Relaxed point defects in Y2Mo3O12 (Pbcn)

Each is one defect in a periodic cell, named by the atoms that it adds and removes. Nearby atoms may have rearranged, and its site needn't be the most stable one. Unless it was free, the lattice is the bulk crystal's, which may come from another functional.

V in place of one Y atom (Mo12O48VY7, charge +2), loosely relaxed in HSE06:
68
Lattice="0 10.0194 0 0 0 10.1281 13.9813 0 0" pbc="T T T"
O 10.748 3.081 0.235
V 1.558 2.503 0.294
Y 5.346 7.502 0.327
O 10.372 8.179 0.307
O 13.673 3.013 0.48
O 7.483 8.167 0.539
O 8.899 0.579 0.813
O 12.17 5.473 0.752
Mo 12.13 3.759 1.045
Mo 8.971 8.881 1.119
O 1.181 1.021 1.433
O 7.884 3.746 1.441
O 13.313 8.793 1.399
O 5.855 5.768 1.644
O 1.967 3.466 1.857
O 4.771 8.589 2.244
Mo 0.189 9.88 2.442
Mo 6.973 4.754 2.541
O 11.99 3.48 2.753
O 9.091 8.593 2.831
O 13.034 0.78 3.367
O 8.068 5.781 3.423
O 1.125 8.937 3.565
O 6.094 3.737 3.659
Mo 1.964 3.88 3.656
O 1.891 5.583 4.008
Mo 4.957 8.883 3.963
O 4.953 0.575 4.327
O 0.569 3.149 4.344
O 3.335 3.217 4.466
O 6.471 8.21 4.476
Y 12.38 2.496 4.797
Y 8.593 7.51 4.78
O 3.67 8.087 4.863
O 10.649 6.808 5.346
O 10.363 1.831 5.391
Y 5.357 2.528 5.369
Y 1.629 7.505 5.362
O 13.468 6.968 5.527
O 7.476 1.84 5.636
O 12.172 4.45 5.859
O 8.927 9.439 5.916
Mo 8.966 1.134 6.214
Mo 12.045 6.174 6.162
O 7.853 6.245 6.482
O 13.279 1.321 6.579
O 5.805 4.263 6.726
O 1.234 9.317 6.855
O 2.001 6.18 7.296
O 4.646 1.577 7.481
Mo 6.934 5.28 7.605
Mo 0.168 0.361 7.735
O 9.049 1.431 7.933
O 11.956 6.515 7.879
O 8.002 4.237 8.521
O 13.054 9.355 8.597
O 6.062 6.342 8.687
O 1.012 1.455 8.934
Mo 1.938 5.853 9.006
Mo 4.731 1.26 9.177
O 1.791 4.061 9.423
O 4.779 9.573 9.448
O 0.552 6.67 9.609
O 6.22 1.923 9.733
O 3.319 6.544 9.782
Y 8.571 2.518 9.859
Y 12.383 7.504 9.851
O 3.254 1.992 10.085

V in place of one Y atom (Mo12O48VY7, charge +1, atomic moments summing to 0.9 μB), loosely relaxed in HSE06:
68
Lattice="0 10.0194 0 0 0 10.1281 13.9813 0 0" pbc="T T T"
O 10.735 3.075 0.24
V 1.556 2.492 0.303
Y 5.315 7.51 0.318
O 10.364 8.167 0.291
O 13.661 3.019 0.491
O 7.484 8.151 0.54
O 8.894 0.57 0.799
O 12.156 5.471 0.76
Mo 12.125 3.755 1.05
Mo 8.972 8.869 1.108
O 7.885 3.749 1.44
O 13.283 8.763 1.419
O 1.159 0.959 1.486
O 5.857 5.772 1.645
O 1.966 3.529 1.918
O 4.78 8.586 2.251
Mo 6.974 4.759 2.54
Mo 0.172 9.852 2.465
O 11.98 3.477 2.76
O 9.105 8.588 2.824
O 13.014 0.762 3.394
O 8.072 5.788 3.421
O 1.119 8.904 3.586
O 6.103 3.745 3.664
Mo 1.963 3.898 3.676
O 1.895 5.61 4.024
Mo 4.963 8.884 3.97
O 4.958 0.578 4.33
O 0.56 3.171 4.375
O 3.35 3.232 4.486
O 6.482 8.216 4.485
Y 12.411 2.475 4.798
Y 8.604 7.519 4.772
O 3.687 8.088 4.873
O 10.345 1.851 5.378
Y 5.325 2.536 5.376
O 10.638 6.805 5.352
Y 1.625 7.496 5.371
O 13.457 6.945 5.542
O 7.468 1.851 5.622
O 12.143 4.437 5.867
O 8.927 9.45 5.902
Mo 8.958 1.148 6.201
Mo 12.031 6.158 6.173
O 7.864 6.256 6.479
O 13.246 1.301 6.56
O 5.82 4.274 6.726
O 1.231 9.297 6.828
O 2.017 6.199 7.275
O 4.666 1.579 7.461
Mo 6.95 5.288 7.604
Mo 0.154 0.336 7.715
O 9.04 1.444 7.922
O 11.935 6.488 7.889
O 8.023 4.246 8.518
O 13.036 9.323 8.586
O 6.085 6.349 8.689
O 1 1.401 8.867
Mo 1.953 5.877 8.996
Mo 4.74 1.266 9.166
O 1.822 4.137 9.372
O 4.807 9.574 9.443
O 0.549 6.685 9.602
O 6.23 1.941 9.727
O 3.343 6.587 9.777
Y 8.571 2.515 9.858
Y 12.42 7.505 9.854
O 3.286 1.978 10.049

V in place of one Y atom (Mo12O48VY7, atomic moments summing to 1.9 μB), loosely relaxed in HSE06:
68
Lattice="0 10.0194 0 0 0 10.1281 13.9813 0 0" pbc="T T T"
O 10.674 3.089 0.249
V 1.515 2.486 0.286
Y 5.3 7.538 0.308
O 10.357 8.167 0.272
O 13.555 3.044 0.516
O 7.491 8.143 0.556
O 8.9 0.567 0.796
O 12.107 5.5 0.783
Mo 12.06 3.775 1.077
Mo 8.98 8.869 1.107
O 7.875 3.763 1.45
O 13.248 8.724 1.436
O 1.127 0.887 1.509
O 5.856 5.791 1.658
O 1.997 3.527 1.977
O 4.773 8.585 2.262
Mo 0.149 9.815 2.481
Mo 6.966 4.772 2.55
O 11.919 3.481 2.794
O 9.133 8.592 2.826
O 12.997 0.74 3.418
O 8.074 5.798 3.431
O 1.114 8.869 3.6
O 6.097 3.763 3.678
Mo 1.972 3.904 3.701
O 1.916 5.628 4.02
Mo 4.97 8.891 3.976
O 4.975 0.587 4.321
O 0.547 3.196 4.399
O 3.353 3.228 4.533
O 6.495 8.223 4.481
Y 12.425 2.469 4.779
Y 8.615 7.53 4.764
O 3.705 8.101 4.895
O 10.643 6.811 5.335
O 10.343 1.86 5.372
Y 5.308 2.537 5.405
Y 1.632 7.488 5.365
O 7.476 1.867 5.614
O 13.462 6.915 5.559
O 12.114 4.425 5.881
O 8.929 9.458 5.897
Mo 8.96 1.159 6.196
Mo 12.022 6.146 6.175
O 13.227 1.28 6.541
O 7.881 6.296 6.488
O 5.84 4.31 6.711
O 1.226 9.269 6.803
O 2.045 6.209 7.252
O 4.709 1.58 7.419
Mo 6.965 5.312 7.603
Mo 0.14 0.307 7.69
O 9.049 1.454 7.916
O 11.904 6.477 7.888
O 8.041 4.269 8.508
O 13.023 9.291 8.569
O 6.097 6.362 8.694
O 0.991 1.36 8.819
Mo 1.965 5.894 8.979
Mo 4.795 1.246 9.142
O 1.845 4.177 9.337
O 4.868 9.533 9.421
O 0.541 6.689 9.58
O 6.295 1.942 9.711
O 3.352 6.607 9.782
Y 8.539 2.517 9.857
Y 12.431 7.49 9.86
O 3.417 1.924 9.999

V in place of one Y atom (Mo12O48VY7, charge -1, atomic moments summing to 2.7 μB), relaxed in HSE06:
68
Lattice="0 10.0194 0 0 0 10.1281 13.9813 0 0" pbc="T T T"
O 10.646 3.103 0.244
O 10.336 8.173 0.248
V 1.529 2.476 0.282
Y 5.3 7.542 0.305
O 13.491 3.104 0.568
O 7.499 8.141 0.598
O 8.908 0.577 0.806
O 12.052 5.543 0.823
Mo 12.013 3.808 1.114
Mo 8.992 8.876 1.118
O 7.879 3.776 1.434
O 13.184 8.68 1.456
O 1.084 0.807 1.56
O 5.858 5.794 1.67
O 2.033 3.563 2.083
O 4.777 8.592 2.254
Mo 6.982 4.782 2.548
Mo 0.091 9.775 2.51
O 11.845 3.502 2.837
O 9.188 8.6 2.837
O 12.931 0.728 3.432
O 8.098 5.81 3.423
O 1.071 8.837 3.634
O 6.127 3.768 3.678
Mo 1.977 3.932 3.772
Mo 4.986 8.906 3.964
O 1.933 5.671 4.051
O 4.992 0.606 4.282
O 0.526 3.223 4.45
O 6.521 8.248 4.463
O 3.37 3.246 4.611
Y 12.43 2.464 4.765
Y 8.635 7.541 4.755
O 3.73 8.129 4.897
O 10.644 6.809 5.326
O 10.321 1.88 5.351
Y 5.303 2.542 5.403
Y 1.635 7.497 5.37
O 7.477 1.862 5.616
O 13.464 6.87 5.609
O 12.068 4.402 5.909
O 8.949 9.453 5.897
Mo 8.967 1.161 6.192
Mo 12.002 6.122 6.196
O 13.141 1.25 6.508
O 7.886 6.315 6.481
O 5.858 4.318 6.71
O 1.179 9.236 6.764
O 2.111 6.263 7.232
O 4.745 1.542 7.348
Mo 0.065 0.259 7.65
Mo 6.986 5.317 7.599
O 9.083 1.46 7.911
O 11.845 6.442 7.905
O 8.081 4.279 8.487
O 12.941 9.245 8.547
O 0.916 1.289 8.748
O 6.124 6.352 8.705
Mo 1.992 5.947 8.965
Mo 4.873 1.2 9.076
O 1.902 4.249 9.285
O 4.958 9.476 9.356
O 0.526 6.706 9.546
O 6.373 1.921 9.647
Y 8.562 2.519 9.844
O 3.369 6.661 9.811
O 3.522 1.86 9.925
Y 12.433 7.479 9.865

V in place of one Y atom (Mo12O48VY7, charge -2, atomic moments summing to 3.6 μB), loosely relaxed in HSE06:
68
Lattice="0 10.0194 0 0 0 10.1281 13.9813 0 0" pbc="T T T"
O 10.673 3.157 0.211
O 10.436 8.24 0.246
V 1.548 2.501 0.298
Y 5.367 7.564 0.319
O 13.515 3.107 0.602
O 8.918 0.635 0.74
O 7.364 8.254 0.698
O 12.095 5.559 0.839
Mo 12.025 3.828 1.115
Mo 8.998 8.893 1.126
O 7.855 3.765 1.401
O 13.277 8.695 1.445
O 1.156 0.825 1.584
O 5.838 5.779 1.691
O 2.08 3.582 2.104
O 4.682 8.579 2.265
Mo 6.956 4.736 2.54
Mo 0.139 9.793 2.516
O 11.809 3.518 2.837
O 9.235 8.451 2.866
O 12.954 0.751 3.403
O 8.067 5.71 3.466
O 6.085 3.685 3.637
O 1.078 8.852 3.674
Mo 1.976 3.942 3.796
Mo 4.961 8.903 3.954
O 1.933 5.68 4.086
O 4.961 0.607 4.252
O 0.505 3.234 4.426
O 6.502 8.247 4.427
Y 12.4 2.464 4.74
O 3.336 3.249 4.675
Y 8.646 7.528 4.689
O 3.723 8.139 4.929
O 10.308 1.843 5.288
O 10.655 6.782 5.338
Y 5.304 2.526 5.398
Y 1.64 7.507 5.408
O 7.452 1.804 5.634
O 13.479 6.847 5.642
O 12.071 4.376 5.921
O 8.953 9.419 5.911
Mo 8.972 1.127 6.172
Mo 12.005 6.1 6.213
O 13.148 1.276 6.496
O 7.862 6.299 6.466
O 5.85 4.286 6.697
O 1.186 9.269 6.771
O 4.68 1.516 7.312
O 2.163 6.318 7.254
Mo 0.067 0.292 7.65
Mo 6.982 5.295 7.588
O 9.146 1.459 7.872
O 11.837 6.421 7.918
O 8.089 4.263 8.455
O 12.942 9.274 8.528
O 6.115 6.319 8.711
O 0.907 1.322 8.761
Mo 4.85 1.196 9.042
Mo 2.003 5.979 8.988
O 1.91 4.272 9.293
O 4.902 9.479 9.326
O 0.527 6.727 9.537
O 6.369 1.909 9.561
Y 8.581 2.464 9.842
O 3.529 1.887 9.923
O 3.353 6.684 9.864
Y 12.382 7.52 9.876

Zr in place of one Y atom (Mo12O48Y7Zr, charge +1), relaxed in r2SCAN:
68
Lattice="0 10.0194 0 0 0 10.1281 13.9813 0 0" pbc="T T T"
O 10.717 3.179 0.199
O 10.311 8.22 0.23
Zr 1.612 2.499 0.315
Y 5.343 7.511 0.331
O 13.598 3.138 0.643
O 7.455 8.219 0.684
O 8.93 0.65 0.886
O 12.092 5.603 0.858
Mo 12.034 3.868 1.131
Mo 8.99 8.932 1.17
O 7.847 3.741 1.386
O 13.209 8.766 1.368
O 1.189 0.871 1.598
O 5.826 5.781 1.684
O 2.195 3.563 2.039
O 4.679 8.613 2.19
Mo 6.982 4.757 2.538
Mo 0.072 9.806 2.499
O 11.77 3.559 2.838
O 9.256 8.624 2.881
O 12.884 0.771 3.357
O 8.14 5.779 3.379
O 6.125 3.742 3.697
O 0.954 8.823 3.658
Mo 1.989 3.917 3.795
Mo 4.973 8.923 3.902
O 1.925 5.649 4.094
O 5.009 0.64 4.204
O 0.482 3.199 4.315
O 6.519 8.226 4.351
O 3.294 3.217 4.731
Y 8.625 7.506 4.746
Y 12.334 2.488 4.76
O 3.698 8.186 4.88
O 10.301 1.794 5.303
O 10.687 6.799 5.272
Y 5.344 2.514 5.39
Y 1.656 7.509 5.384
O 13.516 6.851 5.723
O 7.444 1.789 5.77
O 12.082 4.366 5.939
O 8.935 9.365 5.972
Mo 8.984 1.082 6.248
Mo 11.997 6.109 6.219
O 7.837 6.263 6.435
O 13.202 1.275 6.47
O 5.803 4.243 6.758
O 1.207 9.262 6.809
O 2.219 6.303 7.248
O 4.64 1.449 7.313
Mo 0.068 0.286 7.646
Mo 6.968 5.269 7.598
O 11.741 6.433 7.935
O 9.236 1.396 7.963
O 8.114 4.238 8.454
O 12.894 9.287 8.482
O 6.119 6.307 8.741
O 0.909 1.345 8.834
Mo 4.882 1.141 9.022
Mo 1.985 5.999 8.964
O 1.893 4.229 9.303
O 4.929 9.43 9.297
O 0.483 6.755 9.446
O 6.42 1.833 9.493
Y 8.604 2.514 9.816
Y 12.336 7.517 9.811
O 3.292 6.722 9.88
O 3.527 1.865 9.979

Zr in place of one Y atom (Mo12O48Y7Zr, charge -1, atomic moments summing to 1.7 μB), loosely relaxed in r2SCAN:
68
Lattice="0 10.0194 0 0 0 10.1281 13.9813 0 0" pbc="T T T"
O 10.691 3.165 0.176
O 10.295 8.211 0.21
Zr 1.594 2.491 0.296
Y 5.303 7.524 0.32
O 13.589 3.144 0.647
O 7.453 8.2 0.693
O 12.073 5.611 0.849
O 8.922 0.639 0.874
Mo 12.018 3.861 1.132
Mo 8.991 8.919 1.161
O 7.848 3.754 1.386
O 13.168 8.76 1.375
O 1.163 0.866 1.606
O 5.824 5.789 1.7
O 2.191 3.537 2.059
O 4.68 8.606 2.209
Mo 6.982 4.762 2.544
Mo 0.068 9.793 2.516
O 11.768 3.555 2.858
O 9.269 8.621 2.878
O 12.875 0.765 3.397
O 8.145 5.786 3.386
O 6.141 3.739 3.707
O 0.983 8.795 3.665
Mo 1.996 3.935 3.796
Mo 4.98 8.922 3.918
O 1.933 5.685 4.064
O 5.033 0.643 4.204
O 0.471 3.241 4.334
O 6.532 8.222 4.36
Y 12.368 2.477 4.749
O 3.32 3.235 4.739
Y 8.645 7.513 4.737
O 3.723 8.191 4.912
O 10.287 1.811 5.286
O 10.677 6.79 5.259
Y 5.307 2.518 5.411
Y 1.646 7.506 5.388
O 13.505 6.826 5.737
O 7.44 1.805 5.754
O 12.052 4.354 5.965
O 8.93 9.373 5.954
Mo 8.979 1.095 6.232
Mo 11.981 6.097 6.231
O 7.85 6.29 6.437
O 13.16 1.297 6.482
O 5.819 4.263 6.753
O 1.203 9.249 6.78
O 2.219 6.298 7.205
O 4.65 1.46 7.294
Mo 0.054 0.272 7.632
Mo 6.986 5.282 7.597
O 9.224 1.405 7.949
O 11.697 6.434 7.936
O 8.137 4.248 8.442
O 12.873 9.257 8.473
O 0.906 1.31 8.831
O 6.146 6.313 8.752
Mo 1.991 5.996 8.945
Mo 4.902 1.152 9.022
O 1.892 4.231 9.307
O 4.982 9.42 9.309
O 0.463 6.742 9.426
O 6.451 1.854 9.517
Y 8.613 2.516 9.816
Y 12.382 7.509 9.829
O 3.323 6.717 9.878
O 3.546 1.86 9.969

Zr in place of one Y atom (Mo12O48Y7Zr, charge -3, atomic moments summing to 3.5 μB), loosely relaxed in r2SCAN:
68
Lattice="0 10.0194 0 0 0 10.1281 13.9813 0 0" pbc="T T T"
O 10.688 3.14 0.174
O 10.293 8.201 0.193
Zr 1.599 2.481 0.305
Y 5.296 7.517 0.323
O 13.59 3.154 0.655
O 7.437 8.206 0.701
O 12.068 5.614 0.843
O 8.912 0.645 0.867
Mo 12.011 3.857 1.136
Mo 8.989 8.919 1.155
O 7.866 3.763 1.377
O 13.151 8.734 1.383
O 1.136 0.859 1.599
O 5.814 5.796 1.712
O 2.182 3.541 2.062
O 4.668 8.594 2.214
Mo 6.988 4.764 2.544
Mo 0.055 9.778 2.522
O 11.745 3.536 2.866
O 9.277 8.617 2.879
O 12.868 0.749 3.421
O 8.16 5.793 3.387
O 6.143 3.727 3.703
O 0.986 8.774 3.665
Mo 1.994 3.95 3.799
Mo 4.981 8.929 3.922
O 1.96 5.712 4.056
O 5.041 0.656 4.207
O 0.469 3.234 4.337
O 6.544 8.231 4.351
Y 12.377 2.478 4.747
Y 8.644 7.516 4.733
O 3.328 3.254 4.755
O 3.722 8.198 4.926
O 10.68 6.791 5.246
O 10.302 1.811 5.272
Y 5.309 2.532 5.421
Y 1.653 7.51 5.392
O 13.512 6.821 5.744
O 7.44 1.81 5.754
O 8.935 9.373 5.943
O 12.049 4.349 5.967
Mo 8.987 1.102 6.225
Mo 11.979 6.096 6.23
O 7.87 6.325 6.445
O 13.158 1.316 6.482
O 5.824 4.284 6.739
O 1.209 9.254 6.767
O 2.217 6.292 7.197
O 4.669 1.483 7.283
Mo 0.047 0.271 7.634
Mo 6.998 5.296 7.598
O 9.25 1.42 7.943
O 11.684 6.443 7.935
O 8.155 4.243 8.431
O 12.871 9.242 8.484
O 0.892 1.311 8.834
O 6.146 6.325 8.76
Mo 1.99 5.987 8.942
Mo 4.906 1.137 9.022
O 1.889 4.218 9.3
O 4.954 9.394 9.318
O 0.452 6.735 9.422
O 6.469 1.856 9.5
Y 8.604 2.517 9.808
Y 12.377 7.505 9.829
O 3.318 6.702 9.899
O 3.531 1.842 9.963

Zr in place of one Y atom (Mo12O48Y7Zr, charge -2, atomic moments summing to 2.6 μB), loosely relaxed in r2SCAN:
68
Lattice="0 10.0194 0 0 0 10.1281 13.9813 0 0" pbc="T T T"
O 10.68 3.144 0.186
O 10.292 8.204 0.192
Zr 1.598 2.482 0.301
Y 5.291 7.528 0.322
O 13.582 3.147 0.649
O 7.45 8.19 0.7
O 12.067 5.61 0.845
O 8.916 0.632 0.865
Mo 12.011 3.856 1.136
Mo 8.992 8.911 1.155
O 7.855 3.762 1.385
O 13.156 8.734 1.387
O 1.141 0.858 1.598
O 5.82 5.789 1.705
O 2.177 3.542 2.062
O 4.675 8.598 2.217
Mo 6.984 4.766 2.546
Mo 0.059 9.78 2.52
O 11.753 3.544 2.866
O 9.277 8.622 2.878
O 12.871 0.752 3.413
O 8.15 5.793 3.387
O 6.149 3.741 3.71
O 0.989 8.783 3.664
Mo 1.993 3.947 3.797
Mo 4.982 8.927 3.924
O 1.954 5.704 4.057
O 5.03 0.651 4.208
O 0.47 3.239 4.342
O 6.542 8.23 4.361
Y 12.379 2.476 4.747
O 3.329 3.247 4.741
Y 8.647 7.521 4.732
O 3.727 8.196 4.925
O 10.29 1.818 5.274
O 10.674 6.791 5.253
Y 5.3 2.524 5.423
Y 1.65 7.509 5.39
O 7.445 1.811 5.741
O 13.505 6.822 5.73
O 8.939 9.377 5.949
O 12.049 4.352 5.964
Mo 8.984 1.103 6.223
Mo 11.98 6.096 6.227
O 7.863 6.312 6.443
O 13.153 1.301 6.478
O 5.831 4.289 6.739
O 1.203 9.251 6.772
O 2.212 6.288 7.195
O 4.674 1.499 7.293
Mo 0.044 0.269 7.634
Mo 6.997 5.295 7.598
O 9.234 1.417 7.94
O 11.694 6.436 7.932
O 8.149 4.254 8.438
O 12.868 9.245 8.483
O 0.891 1.309 8.829
O 6.155 6.32 8.757
Mo 1.991 5.985 8.939
Mo 4.907 1.148 9.029
O 1.89 4.219 9.299
O 4.969 9.407 9.33
O 0.461 6.736 9.426
O 6.471 1.864 9.506
Y 8.604 2.513 9.813
Y 12.387 7.502 9.831
O 3.329 6.697 9.883
O 3.529 1.844 9.968

Zr in place of one Y atom (Mo12O48Y7Zr, atomic moments summing to 0.9 μB), relaxed in r2SCAN:
68
Lattice="0 10.0194 0 0 0 10.1281 13.9813 0 0" pbc="T T T"
O 10.699 3.172 0.18
O 10.312 8.208 0.218
Zr 1.598 2.498 0.296
Y 5.322 7.522 0.323
O 13.587 3.123 0.621
O 7.462 8.202 0.677
O 12.101 5.602 0.846
O 8.934 0.637 0.871
Mo 12.029 3.857 1.122
Mo 8.997 8.917 1.157
O 7.852 3.747 1.393
O 13.192 8.762 1.369
O 1.167 0.872 1.6
O 5.827 5.784 1.689
O 2.199 3.546 2.049
O 4.688 8.612 2.204
Mo 6.981 4.76 2.542
Mo 0.077 9.794 2.507
O 11.801 3.561 2.849
O 9.266 8.616 2.874
O 12.889 0.757 3.393
O 8.138 5.784 3.386
O 6.128 3.744 3.701
O 0.984 8.815 3.665
Mo 1.996 3.925 3.79
Mo 4.98 8.925 3.914
O 1.939 5.665 4.06
O 5.004 0.644 4.212
O 0.491 3.216 4.333
O 6.533 8.239 4.363
Y 12.357 2.48 4.745
O 3.311 3.235 4.734
Y 8.64 7.511 4.739
O 3.719 8.177 4.895
O 10.303 1.808 5.302
O 10.68 6.782 5.264
Y 5.33 2.518 5.406
Y 1.656 7.5 5.379
O 7.448 1.798 5.745
O 13.507 6.844 5.696
O 12.086 4.357 5.949
O 8.947 9.372 5.956
Mo 8.984 1.092 6.235
Mo 11.999 6.1 6.214
O 7.853 6.277 6.437
O 13.197 1.281 6.47
O 5.815 4.259 6.755
O 1.2 9.252 6.781
O 2.195 6.285 7.208
O 4.654 1.454 7.302
Mo 0.066 0.273 7.636
Mo 6.982 5.279 7.598
O 11.746 6.438 7.924
O 9.22 1.401 7.952
O 8.125 4.244 8.453
O 12.887 9.277 8.475
O 6.14 6.318 8.742
O 0.927 1.316 8.817
Mo 1.997 6 8.948
Mo 4.899 1.15 9.024
O 1.884 4.235 9.314
O 4.955 9.426 9.302
O 0.483 6.765 9.432
O 6.438 1.846 9.521
Y 8.611 2.514 9.82
Y 12.377 7.501 9.823
O 3.32 6.713 9.881
O 3.544 1.861 9.967

Zr in place of one Y atom (Mo12O48Y7Zr, charge +1), relaxed in HSE06:
68
Lattice="0 10.0194 0 0 0 10.1281 13.9813 0 0" pbc="T T T"
O 10.686 3.16 0.245
Zr 1.586 2.499 0.301
Y 5.365 7.511 0.317
O 10.344 8.203 0.272
O 13.555 3.109 0.546
O 7.494 8.196 0.586
O 8.929 0.608 0.844
O 12.09 5.563 0.819
Mo 12.035 3.846 1.102
Mo 8.989 8.907 1.138
O 7.871 3.738 1.421
O 13.187 8.76 1.409
O 1.145 0.863 1.563
O 5.866 5.77 1.654
O 2.094 3.536 2.067
O 4.776 8.594 2.22
Mo 6.983 4.749 2.536
Mo 0.074 9.802 2.498
O 11.868 3.543 2.808
O 9.155 8.602 2.847
O 12.929 0.761 3.389
O 8.097 5.768 3.411
O 0.976 8.828 3.624
O 6.104 3.738 3.658
Mo 1.984 3.89 3.818
Mo 4.973 8.901 3.933
O 1.923 5.603 4.137
O 5.012 0.6 4.247
O 0.528 3.172 4.418
O 6.477 8.199 4.454
O 3.323 3.203 4.683
Y 12.357 2.496 4.772
Y 8.603 7.507 4.76
O 3.664 8.164 4.837
O 10.335 1.808 5.344
O 10.655 6.814 5.318
Y 5.368 2.514 5.373
Y 1.628 7.507 5.371
O 13.472 6.885 5.623
O 7.488 1.817 5.669
O 12.083 4.411 5.896
O 8.935 9.408 5.927
Mo 8.983 1.107 6.218
Mo 12.002 6.135 6.19
O 13.173 1.277 6.504
O 7.861 6.266 6.474
O 5.846 4.254 6.727
O 1.161 9.276 6.777
O 4.741 1.473 7.346
O 2.118 6.324 7.282
Mo 0.065 0.298 7.645
Mo 6.97 5.276 7.599
O 9.137 1.417 7.931
O 11.844 6.459 7.904
O 8.073 4.248 8.488
O 12.937 9.3 8.516
O 6.097 6.308 8.707
O 0.931 1.352 8.796
Mo 1.98 6.014 8.993
Mo 4.885 1.168 9.051
O 1.89 4.261 9.344
O 4.937 9.474 9.337
O 0.526 6.772 9.546
O 6.38 1.86 9.591
Y 8.583 2.512 9.831
O 3.325 6.72 9.835
Y 12.361 7.512 9.825
O 3.499 1.891 9.941

Zr in place of one Y atom (Mo12O48Y7Zr, charge -1, atomic moments summing to 1.8 μB), loosely relaxed in HSE06:
68
Lattice="0 10.0194 0 0 0 10.1281 13.9813 0 0" pbc="T T T"
Zr 1.633 2.401 0.217
O 10.321 8.162 0.248
O 10.676 3.133 0.266
Y 5.331 7.584 0.269
O 13.545 3.112 0.574
O 7.498 8.174 0.649
O 8.948 0.589 0.832
O 12.077 5.558 0.809
Mo 12.036 3.838 1.117
Mo 9.005 8.89 1.146
O 7.872 3.787 1.426
O 13.157 8.718 1.445
O 1.128 0.806 1.57
O 5.846 5.794 1.674
O 2.067 3.532 2.084
O 4.754 8.6 2.221
Mo 6.966 4.78 2.548
Mo 0.061 9.777 2.515
O 11.864 3.549 2.833
O 9.228 8.611 2.861
O 12.917 0.75 3.406
O 8.086 5.81 3.422
O 0.984 8.815 3.645
O 6.117 3.758 3.68
Mo 1.972 3.928 3.803
Mo 4.975 8.916 3.925
O 1.922 5.655 4.074
O 4.972 0.619 4.22
O 0.514 3.227 4.446
O 6.514 8.268 4.425
O 3.331 3.258 4.676
Y 12.39 2.462 4.81
Y 8.619 7.534 4.752
O 3.707 8.143 4.852
O 10.285 1.866 5.307
O 10.653 6.825 5.305
Y 5.305 2.5 5.428
Y 1.637 7.536 5.411
O 13.481 6.845 5.645
O 7.46 1.813 5.661
O 12.043 4.403 5.903
O 8.956 9.427 5.919
Mo 8.97 1.135 6.204
Mo 11.99 6.123 6.193
O 13.05 1.288 6.519
O 7.866 6.311 6.471
O 5.865 4.282 6.727
O 1.216 9.209 6.777
O 4.723 1.461 7.277
O 2.151 6.283 7.262
Mo 0.044 0.254 7.61
Mo 6.996 5.292 7.598
O 9.139 1.452 7.915
O 11.8 6.42 7.902
O 8.123 4.274 8.463
O 12.87 9.23 8.515
O 6.133 6.309 8.723
O 0.95 1.339 8.808
Mo 4.937 1.178 9.037
Mo 1.99 5.983 8.98
O 1.895 4.247 9.3
O 4.99 9.412 9.291
O 0.524 6.734 9.534
O 6.438 1.918 9.644
Y 8.551 2.513 9.844
O 3.339 6.677 9.844
Y 12.392 7.536 9.794
O 3.518 1.895 10.001

Zr in place of one Y atom (Mo12O48Y7Zr, atomic moments summing to 0.9 μB), loosely relaxed in HSE06:
68
Lattice="0 10.0194 0 0 0 10.1281 13.9813 0 0" pbc="T T T"
Zr 1.542 2.452 0.244
O 10.676 3.166 0.25
Y 5.346 7.519 0.319
O 10.334 8.195 0.264
O 13.549 3.167 0.6
O 7.492 8.181 0.583
O 8.927 0.602 0.826
O 12.05 5.587 0.851
Mo 12.014 3.873 1.134
Mo 8.987 8.9 1.128
O 7.873 3.747 1.423
O 13.185 8.72 1.445
O 1.133 0.851 1.575
O 5.864 5.773 1.655
O 2.113 3.561 2.047
O 4.771 8.593 2.226
Mo 6.983 4.755 2.538
Mo 0.071 9.785 2.508
O 11.828 3.557 2.832
O 9.16 8.604 2.842
O 12.913 0.738 3.392
O 8.095 5.78 3.411
O 0.999 8.825 3.622
O 6.111 3.745 3.663
Mo 1.995 3.928 3.776
Mo 4.973 8.896 3.942
O 1.952 5.643 4.076
O 5.002 0.597 4.265
O 0.513 3.243 4.36
O 6.485 8.201 4.455
O 3.331 3.223 4.663
Y 12.403 2.471 4.799
Y 8.615 7.52 4.757
O 3.683 8.145 4.847
O 10.317 1.82 5.332
O 10.639 6.809 5.322
Y 5.331 2.524 5.377
Y 1.607 7.528 5.401
O 7.475 1.839 5.641
O 13.466 6.797 5.588
O 12.023 4.381 5.916
O 8.922 9.423 5.914
Mo 8.967 1.128 6.199
Mo 11.986 6.105 6.189
O 13.256 1.357 6.441
O 7.865 6.283 6.476
O 5.847 4.274 6.721
O 1.13 9.182 6.715
O 2.114 6.28 7.277
O 4.76 1.501 7.358
Mo 0.055 0.278 7.626
Mo 6.97 5.29 7.598
O 9.116 1.443 7.915
O 11.85 6.431 7.902
O 8.07 4.263 8.49
O 12.987 9.224 8.588
O 6.1 6.324 8.704
O 0.89 1.405 8.852
Mo 1.992 5.981 8.99
Mo 4.902 1.177 9.067
O 1.929 4.236 9.316
O 4.955 9.475 9.346
O 6.399 1.871 9.614
O 0.529 6.7 9.568
Y 8.6 2.519 9.83
O 3.341 6.708 9.827
Y 12.394 7.533 9.806
O 3.536 1.885 9.959
